Relaxed structures from a DFT study of CH3C(CH3)C(CH3)CH3 adsorbed on Ru/Si-terminated CsCl-type RuSi(110)

They can include metastable forms and reference structures, such as a clean host or a free molecule. Learned potentials proposed many of the starting structures, and made any amorphous part.

A slab (C6H12Ru32Si32), relaxed in rev-vdW-DF2 with the first 32 atoms held:
82
Lattice="10.1525 0 0 -3.3842 9.5719 0 0 0 22.5" pbc="T T F"
Ru 0.846 1.196 6
Si 3.384 1.196 6
Ru 5.922 1.196 6
Si 8.46 1.196 6
Si 0 3.59 6
Ru 2.538 3.59 6
Si 5.076 3.59 6
Ru 7.614 3.59 6
Ru -0.846 5.982 6
Si 1.692 5.982 6
Ru 4.23 5.982 6
Si 6.768 5.982 6
Si -1.692 8.375 6
Ru 0.846 8.375 6
Si 3.384 8.375 6
Ru 5.922 8.375 6
Si 0 0 8.072
Ru 2.538 0 8.072
Si 5.076 0 8.072
Ru 7.614 0 8.072
Ru -0.846 2.393 8.072
Si 1.692 2.393 8.072
Ru 4.23 2.393 8.072
Si 6.768 2.393 8.072
Si -1.692 4.786 8.072
Ru 0.846 4.786 8.072
Si 3.384 4.786 8.072
Ru 5.922 4.786 8.072
Ru -2.538 7.179 8.072
Si 0 7.179 8.072
Ru 2.538 7.179 8.072
Si 5.076 7.179 8.072
Ru 0.844 1.199 10.076
Ru 5.928 1.202 10.094
Ru 2.547 3.596 10.092
Ru 7.562 3.626 10.142
Ru 4.283 5.947 10.142
Ru -0.854 5.976 10.092
Ru 0.848 8.374 10.076
Ru 5.917 8.371 10.094
Si 3.382 1.194 10.165
Si 8.463 1.186 10.181
Si 0.012 3.589 10.178
Si 5.074 3.589 10.223
Si 1.681 5.983 10.178
Si 6.771 5.984 10.223
Si -1.69 8.378 10.165
Si 3.382 8.386 10.181
Ru 2.538 0 12.107
Ru 7.614 0 12.137
Ru -0.842 2.395 12.106
Ru 4.207 2.362 12.124
Ru 0.846 4.786 12.128
Ru -2.514 7.211 12.124
Ru 2.535 7.177 12.106
Si 6.777 2.38 12.206
Si -1.674 4.803 12.21
Si 3.366 4.769 12.21
Si 5.068 7.192 12.206
Si 0.008 0.03 12.277
Si 1.676 2.383 12.296
Si 0.017 7.189 12.296
Si 1.684 9.543 12.277
Ru 5.923 4.786 12.398
H 4.399 2.887 14.614
H 7.455 6.688 14.61
C 6.219 4.142 14.729
C 5.636 5.433 14.728
H 8.091 3.031 14.862
H 8.318 4.79 14.949
H 3.765 6.545 14.865
H 5.905 2.001 14.954
H 3.536 4.786 14.952
H 5.951 7.574 14.953
C 5.372 2.946 15.132
C 6.483 6.628 15.129
C 7.642 3.971 15.219
C 4.214 5.604 15.222
H 5.163 3.008 16.218
H 6.696 6.566 16.215
H 7.611 3.919 16.326
H 4.247 5.657 16.328

A slab (C6H12Ru32Si32), relaxed in rev-vdW-DF2 with the first 32 atoms held:
82
Lattice="10.1525 0 0 -3.3842 9.5719 0 0 0 22.5" pbc="T T F"
Ru 0.846 1.196 6
Si 3.384 1.196 6
Ru 5.922 1.196 6
Si 8.46 1.196 6
Si 0 3.59 6
Ru 2.538 3.59 6
Si 5.076 3.59 6
Ru 7.614 3.59 6
Ru -0.846 5.982 6
Si 1.692 5.982 6
Ru 4.23 5.982 6
Si 6.768 5.982 6
Si -1.692 8.375 6
Ru 0.846 8.375 6
Si 3.384 8.375 6
Ru 5.922 8.375 6
Si 0 0 8.072
Ru 2.538 0 8.072
Si 5.076 0 8.072
Ru 7.614 0 8.072
Ru -0.846 2.393 8.072
Si 1.692 2.393 8.072
Ru 4.23 2.393 8.072
Si 6.768 2.393 8.072
Si -1.692 4.786 8.072
Ru 0.846 4.786 8.072
Si 3.384 4.786 8.072
Ru 5.922 4.786 8.072
Ru -2.538 7.179 8.072
Si 0 7.179 8.072
Ru 2.538 7.179 8.072
Si 5.076 7.179 8.072
Ru 0.854 1.203 10.092
Ru 5.869 1.233 10.142
Ru 2.591 3.553 10.142
Ru 7.606 3.583 10.092
Ru -0.844 5.981 10.076
Ru 4.225 5.978 10.094
Ru 0.851 8.38 10.094
Ru 5.92 8.377 10.076
Si 3.382 1.196 10.223
Si 8.472 1.196 10.178
Si -0.012 3.59 10.178
Si 5.079 3.59 10.223
Si 1.69 5.993 10.181
Si 6.771 5.985 10.165
Si -1.694 8.373 10.165
Si 3.386 8.365 10.181
Ru 7.618 0.002 12.106
Ru -0.846 2.393 12.128
Ru 0.843 4.784 12.106
Ru 5.946 4.817 12.123
Ru -2.538 7.179 12.107
Ru 2.538 7.179 12.138
Ru -0.87 9.541 12.123
Si 1.673 2.377 12.21
Si 6.787 2.409 12.21
Si 3.378 4.8 12.206
Si 1.699 9.558 12.206
Si -1.674 4.797 12.296
Si -0.008 7.149 12.278
Si 5.085 7.208 12.278
Si 6.751 9.561 12.296
Ru 4.23 2.393 12.398
H 2.658 0.529 14.616
H 5.803 4.258 14.615
C 4.507 1.741 14.734
C 3.955 3.045 14.733
H 6.351 0.585 14.864
H 2.11 4.201 14.864
H 6.622 2.338 14.953
H 1.839 2.448 14.953
H 4.319 5.177 14.957
H 0.759 9.181 14.958
C 3.632 0.565 15.134
C 4.83 4.221 15.133
C 5.925 1.535 15.223
C 2.536 3.251 15.223
H 3.422 0.631 16.22
H 5.041 4.155 16.219
H 5.894 1.482 16.329
H 2.569 3.304 16.329

A slab (C6H12Ru32Si32), relaxed in rev-vdW-DF2 with the first 32 atoms held:
82
Lattice="10.1525 0 0 -3.3842 9.5719 0 0 0 22.5" pbc="T T F"
Ru 0.846 1.196 6
Si 3.384 1.196 6
Ru 5.922 1.196 6
Si 8.46 1.196 6
Si 0 3.59 6
Ru 2.538 3.59 6
Si 5.076 3.59 6
Ru 7.614 3.59 6
Ru -0.846 5.982 6
Si 1.692 5.982 6
Ru 4.23 5.982 6
Si 6.768 5.982 6
Si -1.692 8.375 6
Ru 0.846 8.375 6
Si 3.384 8.375 6
Ru 5.922 8.375 6
Si 0 0 8.072
Ru 2.538 0 8.072
Si 5.076 0 8.072
Ru 7.614 0 8.072
Ru -0.846 2.393 8.072
Si 1.692 2.393 8.072
Ru 4.23 2.393 8.072
Si 6.768 2.393 8.072
Si -1.692 4.786 8.072
Ru 0.846 4.786 8.072
Si 3.384 4.786 8.072
Ru 5.922 4.786 8.072
Ru -2.538 7.179 8.072
Si 0 7.179 8.072
Ru 2.538 7.179 8.072
Si 5.076 7.179 8.072
Ru 0.843 1.19 10.094
Ru 5.974 1.159 10.142
Ru 2.541 3.588 10.076
Ru 7.611 3.58 10.092
Ru -0.849 5.984 10.076
Ru 4.234 5.992 10.092
Ru 0.849 8.382 10.094
Ru 5.871 8.413 10.142
Si 3.374 1.196 10.181
Si 8.46 1.199 10.223
Si 0.001 3.592 10.165
Si 5.072 3.6 10.178
Si 1.691 5.98 10.165
Si 6.773 5.972 10.178
Si -1.682 8.377 10.181
Si 3.384 8.373 10.223
Ru 2.538 0 12.137
Ru -0.824 2.426 12.123
Ru 4.231 2.397 12.106
Ru 0.846 4.786 12.106
Ru 5.922 4.786 12.128
Ru 2.516 7.146 12.124
Ru 7.614 7.175 12.106
Si 5.061 0.002 12.206
Si 6.778 2.416 12.21
Si 5.066 7.156 12.21
Si -3.369 9.57 12.206
Si 1.717 2.411 12.278
Si -1.688 4.806 12.296
Si 3.38 4.766 12.296
Si -0.025 7.161 12.278
Ru 7.615 0 12.397
H 8.865 2.095 14.612
H 2.981 7.478 14.613
C 6.908 0.048 14.732
C 4.937 9.525 14.732
H 5.215 1.415 14.862
H 6.631 8.158 14.861
H 0.065 0.992 14.957
H 6.784 2.242 14.952
H 5.062 7.331 14.951
H 1.628 8.58 14.957
C 9.147 1.164 15.132
C 2.699 8.409 15.133
C 6.251 1.322 15.222
C 5.594 8.251 15.221
H 9.014 1.343 16.217
H 2.831 8.231 16.218
H 6.211 1.274 16.328
H 5.635 8.298 16.328

A slab (C6H12Ru32Si32), relaxed in rev-vdW-DF2 with the first 32 atoms held:
82
Lattice="10.1525 0 0 -3.3842 9.5719 0 0 0 22.5" pbc="T T F"
Ru 0.846 1.196 6
Si 3.384 1.196 6
Ru 5.922 1.196 6
Si 8.46 1.196 6
Si 0 3.59 6
Ru 2.538 3.59 6
Si 5.076 3.59 6
Ru 7.614 3.59 6
Ru -0.846 5.982 6
Si 1.692 5.982 6
Ru 4.23 5.982 6
Si 6.768 5.982 6
Si -1.692 8.375 6
Ru 0.846 8.375 6
Si 3.384 8.375 6
Ru 5.922 8.375 6
Si 0 0 8.072
Ru 2.538 0 8.072
Si 5.076 0 8.072
Ru 7.614 0 8.072
Ru -0.846 2.393 8.072
Si 1.692 2.393 8.072
Ru 4.23 2.393 8.072
Si 6.768 2.393 8.072
Si -1.692 4.786 8.072
Ru 0.846 4.786 8.072
Si 3.384 4.786 8.072
Ru 5.922 4.786 8.072
Ru -2.538 7.179 8.072
Si 0 7.179 8.072
Ru 2.538 7.179 8.072
Si 5.076 7.179 8.072
Ru 0.851 1.194 10.097
Ru 5.916 1.2 10.095
Ru 2.542 3.585 10.097
Ru 7.617 3.587 10.091
Ru -0.843 5.981 10.091
Ru 4.228 5.983 10.089
Ru 0.841 8.38 10.095
Ru 5.921 8.377 10.089
Si 3.381 1.198 10.188
Si 8.46 1.196 10.182
Si 0.002 3.588 10.185
Si 5.078 3.59 10.182
Si 1.692 5.983 10.182
Si 6.768 5.983 10.177
Si -1.693 8.374 10.182
Si 3.385 8.375 10.182
Ru 7.612 -0.001 12.125
Ru 4.236 2.394 12.139
Ru 9.305 2.392 12.128
Ru 0.847 4.787 12.128
Ru 5.926 4.791 12.122
Ru 2.538 7.181 12.125
Ru 7.61 7.174 12.122
Ru -0.845 9.566 12.14
Si 1.687 2.397 12.292
Si 6.774 2.397 12.265
Si -1.693 4.786 12.268
Si 3.39 4.798 12.253
Si -0.002 7.171 12.264
Si 5.075 7.18 12.286
Si 1.699 9.568 12.251
Si 6.759 9.562 12.252
H 2.641 0.14 14.531
H 4.127 2.256 14.537
H -0.851 2.636 14.96
H 0.577 4.683 14.966
C 2.25 0.474 15.526
C 3.674 2.512 15.53
H 1.262 0.018 15.648
C 2.275 1.973 15.603
H 3.762 3.597 15.65
H -0.316 1.12 15.71
C 1.165 2.749 15.702
H 2.185 4.699 15.716
C -0.238 2.21 15.778
C 1.189 4.251 15.783
H 2.939 0.028 16.263
H 4.327 2.021 16.272
H -0.721 2.534 16.717
H 0.72 4.59 16.724

A slab (C6H12Ru32Si32), relaxed in rev-vdW-DF2 with the first 32 atoms held:
82
Lattice="10.1525 0 0 -3.3842 9.5719 0 0 0 22.5" pbc="T T F"
Ru 0.846 1.196 6
Si 3.384 1.196 6
Ru 5.922 1.196 6
Si 8.46 1.196 6
Si 0 3.59 6
Ru 2.538 3.59 6
Si 5.076 3.59 6
Ru 7.614 3.59 6
Ru -0.846 5.982 6
Si 1.692 5.982 6
Ru 4.23 5.982 6
Si 6.768 5.982 6
Si -1.692 8.375 6
Ru 0.846 8.375 6
Si 3.384 8.375 6
Ru 5.922 8.375 6
Si 0 0 8.072
Ru 2.538 0 8.072
Si 5.076 0 8.072
Ru 7.614 0 8.072
Ru -0.846 2.393 8.072
Si 1.692 2.393 8.072
Ru 4.23 2.393 8.072
Si 6.768 2.393 8.072
Si -1.692 4.786 8.072
Ru 0.846 4.786 8.072
Si 3.384 4.786 8.072
Ru 5.922 4.786 8.072
Ru -2.538 7.179 8.072
Si 0 7.179 8.072
Ru 2.538 7.179 8.072
Si 5.076 7.179 8.072
Ru 0.843 1.199 10.092
Ru 5.922 1.196 10.089
Ru 2.537 3.59 10.09
Ru 7.618 3.587 10.091
Ru -0.85 5.985 10.091
Ru 4.232 5.982 10.091
Ru 0.847 8.376 10.089
Ru 5.925 8.373 10.092
Si 3.385 1.197 10.181
Si 8.461 1.195 10.183
Si -0.005 3.593 10.185
Si 5.076 3.591 10.181
Si 1.693 5.981 10.181
Si 6.773 5.979 10.185
Si -1.693 8.377 10.183
Si 3.383 8.375 10.181
Ru 2.54 0.004 12.125
Ru -0.845 2.391 12.132
Ru 4.23 2.393 12.124
Ru 0.843 4.787 12.126
Ru 5.926 4.785 12.126
Ru -2.539 7.181 12.132
Ru 2.538 7.179 12.124
Ru 4.228 9.568 12.125
Si 6.769 2.391 12.244
Si 0 7.181 12.243
Si 0 0 12.265
Si 5.077 0 12.284
Si 1.698 2.397 12.265
Si -1.692 4.786 12.342
Si 3.384 4.786 12.278
Si 5.071 7.175 12.265
H 9.235 2.402 14.813
H -2.457 7.175 14.803
H 6.793 2.682 15.183
H -0.01 6.901 15.178
H 6.148 4.328 15.309
H 0.636 5.256 15.315
C -0.841 3.023 15.733
C 6.882 3.632 15.736
C 8.303 4.135 15.691
C -1.519 5.45 15.69
C -0.099 5.954 15.736
C 7.624 6.562 15.729
H 0.199 3.355 15.824
H 6.585 6.23 15.829
H 9.092 2.337 16.57
H -2.305 7.255 16.558
H 6.58 3.414 16.777
H 0.2 6.178 16.776
